Relaxed structures from a DFT study of Al on Pt's site paired with one Pt vacancy in Pt2Al3 (P-3m1)

They can include metastable forms and reference structures, such as a clean host or a free molecule. Learned potentials proposed many of the starting structures, and made any amorphous part.

A periodic cell (Al82Pt52), relaxed in r2SCAN:
134
Lattice="12.636 0 0 -6.318 10.9431 0 0 0 15.5747" pbc="T T T"
Al 6.285 3.667 0.106
Al 4.211 7.258 0.106
Al 0.104 2.493 0.69
Pt 4.233 2.437 0.839
Pt 2.12 6.096 0.839
Pt 6.311 6.076 0.824
Pt 8.433 2.438 0.863
Pt -2.11 6.087 0.866
Pt -4.208 9.721 0.866
Pt 0.006 9.731 0.864
Pt 4.221 9.733 0.863
Al 6.332 1.203 1.832
Al 4.212 4.864 1.766
Al 8.43 4.866 1.834
Al -2.097 8.517 1.836
Al 2.101 8.53 1.832
Al 6.322 8.517 1.834
Al 2.26 1.134 1.863
Al 10.436 1.162 1.85
Al 0.005 5.038 1.863
Al 6.309 6.075 3.346
Al 0.011 2.439 3.361
Al 8.411 2.449 3.367
Al 4.239 2.462 3.358
Al -2.132 6.089 3.377
Al 2.144 6.089 3.358
Al -4.217 9.701 3.377
Al 0.002 9.729 3.368
Al 4.22 9.709 3.367
Pt 2.102 1.222 4.315
Pt 6.322 1.219 4.329
Pt 10.546 1.226 4.311
Pt 0.003 4.859 4.315
Pt 4.217 4.867 4.309
Pt 8.418 4.868 4.33
Pt -2.105 8.513 4.329
Pt 2.109 8.514 4.329
Pt 6.318 8.505 4.33
Al 4.211 0.004 5.188
Al 8.43 0.004 5.187
Al -2.107 3.653 5.204
Al 2.114 3.653 5.199
Al 6.316 3.652 5.195
Al 0.002 7.293 5.188
Al 4.214 7.293 5.195
Al 8.421 7.294 5.203
Al -6.314 10.941 5.204
Pt 0.004 2.435 6.053
Pt 4.21 2.432 6.052
Pt 8.43 2.433 6.054
Pt -2.105 6.08 6.059
Pt 2.105 6.079 6.052
Pt 6.317 6.08 6.063
Pt -4.211 9.729 6.058
Pt -0.001 9.727 6.059
Pt 4.215 9.733 6.054
Al 2.109 1.214 7.023
Al 6.318 1.213 7.022
Al 10.531 1.217 7.019
Al 0 4.868 7.023
Al 4.209 4.863 7.026
Al 8.422 4.865 7.03
Al -2.104 8.513 7.029
Al 2.103 8.514 7.022
Al 6.317 8.51 7.03
Al 0 2.432 8.542
Al 4.209 2.431 8.553
Al 8.423 2.429 8.553
Al -2.111 6.082 8.56
Al 2.103 6.079 8.553
Al 6.31 6.075 8.563
Al -4.213 9.723 8.56
Al -0.008 9.723 8.555
Al 4.208 9.729 8.553
Pt 2.107 1.214 9.519
Pt 6.314 1.217 9.522
Pt 10.529 1.216 9.512
Pt -0.002 4.867 9.519
Pt 4.203 4.859 9.534
Pt 8.414 4.863 9.531
Pt -2.116 8.507 9.531
Pt 2.104 8.508 9.521
Pt 6.311 8.504 9.531
Al 4.208 0.001 10.38
Al 8.425 0.002 10.37
Al 2.104 3.647 10.366
Al 6.311 3.641 10.38
Al 10.526 3.648 10.383
Al -0.002 7.292 10.38
Al 4.202 7.294 10.38
Al 8.405 7.285 10.403
Al 6.316 10.941 10.383
Pt -0.003 2.431 11.211
Pt -0.002 9.726 11.247
Pt 4.205 2.426 11.266
Pt 8.43 2.426 11.254
Pt -2.107 6.077 11.264
Pt 2.097 6.077 11.266
Pt 6.277 6.057 11.279
Pt -4.215 9.729 11.264
Pt 4.21 9.737 11.254
Al 2.099 1.201 12.222
Al 6.337 1.199 12.201
Al 10.519 1.21 12.225
Al -0.016 4.866 12.222
Al 8.425 4.857 12.208
Al -2.1 8.515 12.215
Al 2.101 8.537 12.201
Al 6.313 8.516 12.208
Al 4.15 4.828 12.29
Al -0.005 2.43 13.637
Al 4.237 2.338 13.735
Al 8.414 2.427 13.745
Al 2.037 6.149 13.735
Al 6.344 6.095 13.746
Al 0.012 9.735 13.747
Al 4.202 9.722 13.746
Al -2.11 6.09 13.757
Al -4.206 9.719 13.757
Pt 6.325 1.237 14.7
Pt 8.374 4.861 14.699
Pt -2.099 8.516 14.711
Pt 2.127 8.508 14.7
Pt 6.29 8.47 14.699
Pt 2.031 1.324 14.793
Pt 10.621 1.269 14.787
Pt 0.055 4.745 14.793
Al 2.497 3.874 15.244
Al 10.458 3.707 15.433
Al 6.332 10.852 15.433
Al 8.43 0.004 15.551
Al -4.205 7.3 15.571
Al -0.002 7.304 15.564
Al -2.1 10.939 15.564

A periodic cell (Al82Pt52), relaxed in r2SCAN:
134
Lattice="12.636 0 0 -6.318 10.9431 0 0 0 15.5747" pbc="T T T"
Al 6.302 3.641 0.03
Al -4.213 7.314 0.03
Al 4.203 7.301 0.019
Al 0.005 2.43 0.73
Pt 4.188 2.428 0.903
Pt 8.415 2.436 0.867
Pt -2.113 6.086 0.867
Pt 2.102 6.086 0.862
Pt 6.314 6.082 0.86
Pt -0.002 9.729 0.86
Pt 4.206 9.729 0.862
Pt -4.22 9.751 0.903
Al 6.326 1.203 1.831
Al 4.211 4.885 1.832
Al 8.418 4.868 1.839
Al -2.09 8.512 1.831
Al 2.098 8.517 1.833
Al 6.3 8.503 1.832
Al 10.396 1.151 1.861
Al -0.01 5.013 1.861
Al 2.165 1.183 1.963
Al 0.055 2.401 3.379
Al 8.405 2.437 3.378
Al 4.298 2.489 3.382
Al -2.119 6.095 3.378
Al 2.132 6.09 3.371
Al 6.309 6.085 3.368
Al -4.217 9.625 3.382
Al 0.005 9.726 3.363
Al 4.217 9.701 3.371
Pt 6.304 1.201 4.326
Pt 10.578 1.206 4.309
Pt 0.033 4.829 4.309
Pt 4.201 4.858 4.332
Pt 8.425 4.864 4.334
Pt -2.099 8.532 4.326
Pt 2.108 8.511 4.331
Pt 6.318 8.525 4.332
Al 8.437 0.006 5.176
Al -2.104 3.648 5.178
Al 6.33 3.652 5.207
Al 0.002 7.283 5.176
Al 4.218 7.293 5.194
Al 8.427 7.285 5.207
Al 0.043 0.017 5.294
Al 4.177 0.021 5.282
Al 2.114 3.603 5.294
Pt 0.007 2.429 6.027
Pt 4.205 2.424 6.015
Pt -4.207 9.739 6.015
Pt 8.436 2.43 6.051
Pt -2.097 6.071 6.051
Pt 2.107 6.076 6.053
Pt 6.324 6.077 6.062
Pt 0.006 9.725 6.053
Pt 4.216 9.73 6.053
Al 2.11 1.215 6.943
Al 6.332 1.21 7.021
Al 10.524 1.214 7.022
Al 0 4.872 7.022
Al 4.215 4.868 7.025
Al 8.433 4.859 7.028
Al -2.093 8.503 7.021
Al 2.106 8.512 7.024
Al 6.316 8.508 7.025
Al 0.011 2.426 8.533
Al 4.202 2.424 8.536
Al -4.21 9.741 8.536
Al 0.003 9.726 8.55
Al 8.428 2.43 8.557
Al -2.102 6.078 8.557
Al 2.104 6.08 8.552
Al 6.321 6.079 8.555
Al 4.211 9.73 8.552
Pt 2.109 1.215 9.49
Pt 6.316 1.219 9.518
Pt 10.53 1.216 9.517
Pt 0.001 4.865 9.517
Pt 4.207 4.859 9.516
Pt 8.43 4.861 9.519
Pt -2.109 8.513 9.518
Pt 2.108 8.511 9.525
Pt 6.32 8.519 9.516
Al 0.004 0.002 10.371
Al 4.207 0.004 10.364
Al 8.424 0.004 10.373
Al -2.106 3.648 10.379
Al 2.107 3.645 10.371
Al 6.316 3.644 10.38
Al -4.209 7.3 10.38
Al -0.002 7.295 10.373
Al 4.211 7.297 10.38
Pt 0 2.433 11.215
Pt 6.318 6.08 11.227
Pt -0.002 9.73 11.246
Pt 4.205 2.428 11.256
Pt 8.428 2.43 11.262
Pt -2.102 6.079 11.262
Pt 2.1 6.077 11.258
Pt -4.211 9.737 11.256
Pt 4.212 9.735 11.258
Al 2.112 1.213 12.225
Al 6.312 1.212 12.209
Al 10.52 1.213 12.225
Al -0.002 4.875 12.225
Al 4.214 4.862 12.203
Al 8.419 4.867 12.207
Al -2.105 8.52 12.209
Al 2.097 8.517 12.205
Al 6.321 8.512 12.203
Al -0.003 2.434 13.644
Al 2.11 6.102 13.743
Al 6.318 6.081 13.715
Al -0.008 9.733 13.74
Al 4.195 9.713 13.743
Al 4.224 2.427 13.751
Al 8.394 2.437 13.75
Al -2.125 6.104 13.75
Al -4.201 9.721 13.751
Pt 6.303 1.216 14.715
Pt 4.243 4.881 14.702
Pt 8.383 4.888 14.706
Pt -2.113 8.525 14.715
Pt 2.099 8.516 14.701
Pt 6.319 8.477 14.702
Pt 2.019 1.267 14.806
Pt 10.61 1.268 14.788
Pt -0.003 4.77 14.788
Al 2.197 3.706 15.417
Al 10.432 3.705 15.435
Al 6.314 10.837 15.417
Al 4.198 0.009 15.573
Al 8.419 0.003 15.56
Al -0.004 7.3 15.56

A periodic cell (Al82Pt52), relaxed in r2SCAN:
134
Lattice="12.636 0 0 -6.318 10.9431 0 0 0 15.5747" pbc="T T T"
Al 6.315 3.639 0.017
Al 4.207 7.294 0.022
Al -0.029 2.455 0.716
Pt 4.217 2.432 0.864
Pt 8.449 2.449 0.871
Pt 2.083 6.097 0.872
Pt 6.337 6.092 0.863
Pt -4.208 9.695 0.875
Pt 0.003 9.703 0.869
Pt 4.213 9.724 0.866
Al 6.33 1.202 1.826
Al 8.377 4.848 1.822
Al 4.212 4.878 1.826
Al -0.045 5.043 1.842
Al -2.09 8.544 1.822
Al 2.102 8.515 1.835
Al 6.318 8.508 1.835
Al 2.239 1.128 1.86
Al 10.401 1.13 1.87
Al -2.136 6.101 3.329
Al 0.004 2.428 3.373
Al 8.404 2.442 3.375
Al 4.237 2.453 3.367
Al 2.132 6.085 3.371
Al 6.305 6.086 3.363
Al -4.223 9.701 3.377
Al 0.01 9.735 3.367
Al 4.218 9.695 3.374
Pt 2.1 1.222 4.315
Pt 6.32 1.218 4.329
Pt 10.539 1.218 4.322
Pt -0.009 4.857 4.296
Pt 4.215 4.866 4.329
Pt 8.428 4.875 4.308
Pt -2.103 8.507 4.315
Pt 2.107 8.512 4.335
Pt 6.317 8.507 4.336
Al 8.429 0.001 5.185
Al -2.109 3.651 5.213
Al 2.102 3.654 5.196
Al 6.324 3.654 5.195
Al -4.211 7.297 5.217
Al 0 7.293 5.201
Al 4.212 7.296 5.2
Al -6.318 10.94 5.199
Al -2.107 10.941 5.183
Pt 4.209 2.431 6.049
Pt -2.102 6.078 6.044
Pt -0.001 2.435 6.055
Pt 8.429 2.436 6.052
Pt 2.098 6.077 6.052
Pt 6.324 6.079 6.057
Pt -4.208 9.731 6.053
Pt -0.002 9.726 6.056
Pt 4.213 9.732 6.061
Al 2.111 1.22 7.022
Al 6.316 1.216 7.022
Al 10.53 1.217 7.027
Al -0.002 4.866 7.023
Al 4.209 4.859 7.022
Al 8.431 4.864 7.024
Al -2.102 8.512 7.024
Al 2.104 8.514 7.026
Al 6.319 8.516 7.028
Al 0.002 2.436 8.549
Al 4.211 2.432 8.552
Al 8.427 2.434 8.555
Al -2.103 6.08 8.559
Al 2.102 6.078 8.555
Al 6.321 6.08 8.55
Al -4.208 9.731 8.556
Al -0.001 9.728 8.554
Al 4.213 9.731 8.558
Pt 2.111 1.217 9.519
Pt 6.318 1.22 9.521
Pt 10.53 1.218 9.521
Pt -0.001 4.868 9.522
Pt 4.209 4.861 9.517
Pt 8.431 4.863 9.522
Pt -2.107 8.511 9.526
Pt 2.108 8.51 9.524
Pt 6.32 8.518 9.52
Al 0.002 0.001 10.383
Al 4.212 0 10.377
Al 8.425 0.002 10.377
Al 6.321 3.646 10.385
Al -2.106 3.654 10.389
Al 2.107 3.651 10.382
Al -4.204 7.296 10.393
Al -0.003 7.293 10.384
Al 4.21 7.297 10.386
Pt 0.001 2.436 11.223
Pt 6.32 6.081 11.226
Pt 0 9.727 11.248
Pt 4.209 2.429 11.261
Pt 8.432 2.43 11.262
Pt -2.098 6.078 11.286
Pt 2.099 6.077 11.263
Pt -4.209 9.734 11.262
Pt 4.213 9.736 11.259
Al 2.116 1.213 12.226
Al 6.32 1.21 12.206
Al 10.523 1.212 12.232
Al -0.006 4.881 12.244
Al 4.215 4.865 12.201
Al 8.431 4.87 12.217
Al -2.099 8.506 12.224
Al 2.102 8.516 12.212
Al 6.318 8.511 12.208
Al 0.003 2.429 13.648
Al 4.235 2.429 13.745
Al 8.406 2.425 13.75
Al 2.123 6.097 13.75
Al 6.315 6.081 13.712
Al -4.199 9.719 13.749
Al 0.005 9.733 13.742
Al 4.2 9.712 13.749
Al -2.111 6.098 13.824
Pt 6.322 1.212 14.71
Pt 4.25 4.883 14.7
Pt 8.39 4.886 14.727
Pt -2.102 8.506 14.741
Pt 2.1 8.514 14.709
Pt 6.322 8.469 14.702
Pt 2.023 1.267 14.795
Pt 10.62 1.274 14.798
Pt -0.017 4.776 14.833
Al 2.208 3.708 15.442
Al 10.437 3.759 15.397
Al 6.323 10.831 15.431
Al -4.159 7.268 15.506
Al -0.043 7.27 15.475
Al 4.215 0.004 15.554
Al 8.424 0.001 15.561

A periodic cell (Al82Pt52), relaxed in r2SCAN:
134
Lattice="12.636 0 0 -6.318 10.9431 0 0 0 15.5747" pbc="T T T"
Al 6.317 3.642 0.017
Al -4.208 7.298 0.017
Al 4.207 7.299 0.017
Al -0.001 2.432 0.765
Pt 4.214 2.433 0.871
Pt 8.421 2.433 0.871
Pt -2.108 6.082 0.871
Pt 2.107 6.082 0.871
Pt 6.317 6.08 0.854
Pt -4.212 9.725 0.871
Pt -0.001 9.728 0.867
Pt 4.211 9.725 0.871
Al 6.317 1.208 1.832
Al 4.216 4.867 1.836
Al 8.418 4.867 1.836
Al -2.1 8.515 1.832
Al 2.099 8.515 1.832
Al 6.317 8.506 1.836
Al 2.244 1.136 1.885
Al 10.391 1.136 1.885
Al -0.001 5.024 1.885
Al 4.244 2.454 3.377
Al 8.391 2.454 3.377
Al -2.142 6.097 3.377
Al 2.141 6.097 3.377
Al 6.317 6.08 3.359
Al -4.215 9.688 3.377
Al 0 9.728 3.364
Al 4.214 9.688 3.377
Al -0.001 2.432 3.5
Pt 6.317 1.214 4.334
Pt 4.218 4.868 4.335
Pt 8.417 4.868 4.335
Pt -2.104 8.513 4.334
Pt 2.103 8.513 4.334
Pt 6.318 8.504 4.335
Pt 2.095 1.222 4.355
Pt 10.54 1.222 4.355
Pt -0.001 4.851 4.355
Al -0.001 0.044 5.127
Al -2.069 3.626 5.127
Al 2.067 3.626 5.127
Al 6.317 3.644 5.219
Al -4.209 7.298 5.219
Al 0 7.299 5.199
Al 4.208 7.298 5.219
Al -2.104 10.942 5.198
Al 2.103 10.942 5.199
Pt 4.185 2.444 6.061
Pt 8.45 2.444 6.061
Pt -2.104 6.051 6.061
Pt 2.103 6.051 6.061
Pt 6.318 6.08 6.061
Pt -4.236 9.744 6.061
Pt 0 9.728 6.055
Pt 4.235 9.744 6.061
Al 2.135 1.2 7.014
Al 6.317 1.226 7.019
Al 10.5 1.2 7.014
Al 0 4.897 7.014
Al 4.21 4.863 7.029
Al 8.425 4.863 7.029
Al -2.115 8.507 7.019
Al 2.114 8.507 7.019
Al 6.317 8.513 7.029
Al -0.001 2.432 8.491
Al 0 9.728 8.548
Al 4.218 2.436 8.558
Al 8.417 2.436 8.558
Al -2.113 6.084 8.558
Al 2.112 6.084 8.558
Al 6.318 6.08 8.552
Al -4.212 9.72 8.558
Al 4.211 9.72 8.558
Pt 2.098 1.22 9.5
Pt 6.317 1.217 9.522
Pt 10.537 1.22 9.5
Pt -0.001 4.856 9.5
Pt 4.209 4.862 9.526
Pt 8.427 4.862 9.526
Pt -2.108 8.511 9.522
Pt 2.106 8.511 9.522
Pt 6.318 8.515 9.526
Al 0 0.002 10.389
Al 4.204 0.005 10.366
Al 8.431 0.005 10.366
Al -2.105 3.647 10.389
Al 2.104 3.647 10.389
Al 6.318 3.645 10.38
Al -4.21 7.297 10.38
Al -0.001 7.287 10.367
Al 4.209 7.297 10.38
Pt -0.001 2.432 11.214
Pt 6.317 6.08 11.231
Pt 0 9.728 11.239
Pt 4.201 2.426 11.258
Pt 8.434 2.426 11.258
Pt -2.096 6.074 11.258
Pt 2.095 6.074 11.258
Pt -4.213 9.74 11.257
Pt 4.212 9.74 11.257
Al 2.111 1.213 12.228
Al 6.317 1.205 12.205
Al 10.524 1.213 12.228
Al 0 4.87 12.228
Al 4.213 4.865 12.205
Al 8.422 4.864 12.205
Al -2.097 8.518 12.205
Al 2.095 8.517 12.205
Al 6.317 8.51 12.205
Al 0 2.432 13.658
Al 4.231 2.428 13.748
Al 8.404 2.427 13.748
Al -2.112 6.099 13.748
Al 2.111 6.098 13.748
Al 6.317 6.08 13.714
Al -4.199 9.713 13.748
Al -0.001 9.727 13.736
Al 4.198 9.713 13.748
Pt 6.318 1.209 14.705
Pt 4.245 4.883 14.699
Pt 8.39 4.883 14.698
Pt -2.101 8.515 14.705
Pt 2.1 8.515 14.705
Pt 6.317 8.472 14.698
Pt 2.02 1.265 14.8
Pt 10.614 1.265 14.8
Pt 0 4.766 14.801
Al 2.2 3.703 15.431
Al 10.434 3.703 15.43
Al 6.317 10.834 15.43
Al 4.211 0 15.553
Al 8.423 0 15.553
Al -0.001 7.296 15.554

A periodic cell (Al82Pt52), relaxed in r2SCAN:
134
Lattice="12.636 0 0 -6.318 10.9431 0 0 0 15.5747" pbc="T T T"
Al 6.317 3.645 0.014
Al -4.21 7.298 0.014
Al 4.207 7.298 0.014
Al -0.001 2.433 0.654
Pt 4.211 2.433 0.864
Pt 8.422 2.433 0.864
Pt -2.108 6.08 0.864
Pt 2.105 6.08 0.864
Pt 6.317 6.08 0.864
Pt -4.213 9.727 0.864
Pt -0.001 9.728 0.858
Pt 4.211 9.727 0.864
Al 6.317 1.206 1.83
Al 4.213 4.865 1.836
Al 8.421 4.865 1.836
Al -2.098 8.518 1.83
Al 2.095 8.518 1.831
Al 6.317 8.51 1.836
Al 2.233 1.142 1.859
Al 10.4 1.142 1.859
Al -0.001 5.013 1.859
Al -0.001 2.433 3.368
Al 4.231 2.451 3.373
Al 8.402 2.451 3.374
Al -2.134 6.089 3.374
Al 2.131 6.089 3.374
Al 6.317 6.08 3.364
Al -4.219 9.701 3.373
Al -0.001 9.728 3.361
Al 4.217 9.701 3.374
Pt 2.095 1.223 4.315
Pt 6.317 1.215 4.329
Pt 10.539 1.223 4.315
Pt -0.001 4.853 4.316
Pt 4.215 4.867 4.333
Pt 8.419 4.867 4.333
Pt -2.106 8.513 4.329
Pt 2.104 8.513 4.329
Pt 6.317 8.508 4.333
Al -0.001 0.003 5.214
Al 4.206 0.004 5.192
Al 8.428 0.004 5.192
Al -2.105 3.647 5.215
Al 2.103 3.647 5.214
Al 6.317 3.647 5.208
Al -4.212 7.297 5.208
Al -0.001 7.291 5.192
Al 4.209 7.297 5.208
Pt -0.001 2.433 6.087
Pt 4.203 2.429 6.058
Pt 8.431 2.429 6.058
Pt -2.1 6.075 6.058
Pt 2.098 6.075 6.058
Pt 6.317 6.08 6.059
Pt -4.214 9.737 6.058
Pt -0.001 9.728 6.056
Pt 4.212 9.737 6.058
Al 2.092 1.224 7.043
Al 6.317 1.213 7.021
Al 10.541 1.224 7.043
Al -0.001 4.85 7.043
Al 4.209 4.863 7.029
Al 8.425 4.863 7.029
Al -2.104 8.514 7.021
Al 2.101 8.514 7.021
Al 6.317 8.514 7.029
Al -0.001 9.728 8.548
Al -0.001 2.433 8.643
Al 4.215 2.435 8.557
Al 8.419 2.435 8.557
Al -2.111 6.083 8.557
Al 2.109 6.083 8.557
Al 6.317 6.08 8.552
Al -4.213 9.723 8.557
Al 4.211 9.723 8.557
Pt 6.317 1.217 9.522
Pt 4.205 4.861 9.523
Pt 8.429 4.861 9.523
Pt -2.108 8.512 9.522
Pt 2.106 8.512 9.522
Pt 6.317 8.519 9.523
Pt 2.1 1.22 9.559
Pt 10.534 1.22 9.559
Pt -0.001 4.859 9.559
Al -0.001 0.06 10.316
Al -2.056 3.619 10.316
Al 2.054 3.619 10.316
Al 6.317 3.641 10.391
Al -4.207 7.3 10.391
Al -0.001 7.302 10.38
Al 4.204 7.3 10.391
Al -2.102 10.941 10.38
Al 2.099 10.941 10.38
Pt 6.317 6.08 11.223
Pt -0.001 9.728 11.241
Pt 4.184 2.442 11.261
Pt 8.45 2.442 11.261
Pt -2.101 6.052 11.261
Pt 2.099 6.052 11.261
Pt -4.234 9.747 11.261
Pt 4.232 9.747 11.261
Al 2.159 1.185 12.226
Al 6.317 1.222 12.199
Al 10.475 1.185 12.226
Al -0.001 4.928 12.226
Al 4.216 4.867 12.202
Al 8.418 4.867 12.202
Al -2.112 8.509 12.199
Al 2.11 8.509 12.199
Al 6.317 8.506 12.202
Al -0.001 2.432 13.492
Al 4.246 2.437 13.747
Al 8.388 2.437 13.748
Al -2.129 6.108 13.748
Al 2.126 6.108 13.748
Al 6.317 6.08 13.709
Al -4.2 9.695 13.747
Al -0.001 9.728 13.732
Al 4.197 9.695 13.748
Pt 6.317 1.209 14.705
Pt 4.25 4.887 14.7
Pt 8.384 4.887 14.7
Pt -2.101 8.516 14.705
Pt 2.099 8.516 14.705
Pt 6.317 8.467 14.7
Pt 2.011 1.27 14.773
Pt 10.622 1.27 14.774
Pt -0.001 4.756 14.773
Al 2.207 3.707 15.423
Al 10.427 3.707 15.423
Al 6.317 10.826 15.423
Al 4.205 0.004 15.545
Al 8.429 0.004 15.546
Al -0.001 7.289 15.545

A periodic cell (Al82Pt52), relaxed in r2SCAN:
134
Lattice="12.636 0 0 -6.318 10.9431 0 0 0 15.5747" pbc="T T T"
Al 6.32 3.647 0.018
Al -4.21 7.295 0.018
Al 4.213 7.296 0.01
Al 4.198 0.009 0.081
Pt 4.21 2.415 0.827
Al -0.044 2.458 0.761
Pt -4.198 9.738 0.826
Pt 8.425 2.431 0.863
Pt -2.104 6.08 0.861
Pt 2.112 6.069 0.865
Pt 6.322 6.078 0.864
Pt 0.012 9.721 0.862
Pt 4.226 9.729 0.864
Al 2.155 1.188 1.739
Al 6.328 1.207 1.831
Al 4.218 4.862 1.831
Al 8.424 4.864 1.836
Al -2.093 8.508 1.831
Al 2.113 8.509 1.83
Al 6.323 8.508 1.831
Al 10.38 1.137 1.877
Al -0.007 5.034 1.876
Al 4.211 2.434 3.347
Al -4.214 9.727 3.346
Al -0.021 2.444 3.397
Al 8.399 2.454 3.378
Al -2.137 6.091 3.377
Al 2.136 6.09 3.37
Al 6.314 6.083 3.364
Al 0.006 9.724 3.36
Al 4.218 9.697 3.37
Pt 2.09 1.225 4.276
Pt 6.313 1.215 4.327
Pt 10.527 1.218 4.329
Pt -0.003 4.866 4.328
Pt 4.212 4.862 4.328
Pt 8.417 4.869 4.332
Pt -2.108 8.517 4.326
Pt 2.107 8.511 4.332
Pt 6.32 8.513 4.328
Al 0.002 0.002 5.199
Al 4.2 0.007 5.174
Al 8.42 0.002 5.192
Al 2.106 3.646 5.199
Al 6.312 3.648 5.198
Al 10.523 3.652 5.214
Al -4.215 7.301 5.198
Al -0.004 7.298 5.192
Al 4.215 7.294 5.203
Pt 4.204 2.43 6.048
Pt -4.214 9.735 6.048
Pt -0.004 2.434 6.061
Pt 8.42 2.435 6.061
Pt -2.11 6.082 6.061
Pt 2.101 6.079 6.056
Pt 6.319 6.08 6.062
Pt -0.004 9.73 6.058
Pt 4.21 9.732 6.057
Al 2.104 1.217 7.014
Al 6.312 1.215 7.024
Al 10.525 1.216 7.028
Al -0.003 4.868 7.028
Al 4.207 4.862 7.024
Al 8.423 4.864 7.032
Al -2.108 8.517 7.024
Al 2.102 8.514 7.024
Al 6.318 8.517 7.024
Al -0.002 2.433 8.55
Al 4.205 2.43 8.553
Al 8.42 2.435 8.56
Al -2.111 6.081 8.56
Al 2.102 6.08 8.555
Al 6.318 6.08 8.555
Al -4.214 9.735 8.552
Al -0.002 9.728 8.553
Al 4.21 9.73 8.555
Pt 2.108 1.215 9.525
Pt 6.311 1.221 9.525
Pt 10.524 1.215 9.521
Pt -0.003 4.869 9.522
Pt 4.205 4.859 9.522
Pt 8.424 4.864 9.529
Pt -2.114 8.515 9.525
Pt 2.107 8.511 9.52
Pt 6.319 8.52 9.522
Al 4.209 0.002 10.367
Al 8.424 0.001 10.383
Al 12.634 0.001 10.37
Al -2.107 3.648 10.384
Al 2.105 3.65 10.37
Al 6.311 3.642 10.393
Al -4.211 7.304 10.393
Al -0.001 7.295 10.383
Al 4.205 7.299 10.39
Pt -0.006 2.435 11.22
Pt 6.315 6.081 11.231
Pt 0.001 9.727 11.242
Pt 4.198 2.425 11.276
Pt 8.43 2.429 11.264
Pt -2.101 6.076 11.265
Pt 2.096 6.076 11.26
Pt -4.213 9.743 11.274
Pt 4.209 9.738 11.26
Al 6.329 1.202 12.206
Al 10.521 1.217 12.231
Al -0.005 4.87 12.231
Al 4.212 4.88 12.204
Al 8.416 4.868 12.212
Al -2.087 8.509 12.205
Al 2.104 8.513 12.212
Al 6.303 8.504 12.203
Al 2.104 1.216 12.252
Al 0.031 2.412 13.655
Al 4.293 2.47 13.745
Al 6.303 6.089 13.729
Al -4.204 9.638 13.744
Al 0.005 9.725 13.739
Al 8.406 2.423 13.755
Al -2.107 6.101 13.755
Al 2.113 6.084 13.753
Al 4.211 9.72 13.753
Pt 6.311 1.2 14.704
Pt 4.216 4.872 14.702
Pt 8.386 4.885 14.703
Pt -2.094 8.527 14.704
Pt 2.105 8.512 14.706
Pt 6.314 8.506 14.702
Pt 10.674 1.257 14.796
Pt 0.038 4.717 14.795
Al 10.43 3.706 15.426
Al 2.196 3.586 15.512
Al 0.007 7.285 15.55
Al -6.215 10.901 15.504
Al 8.438 0 15.55
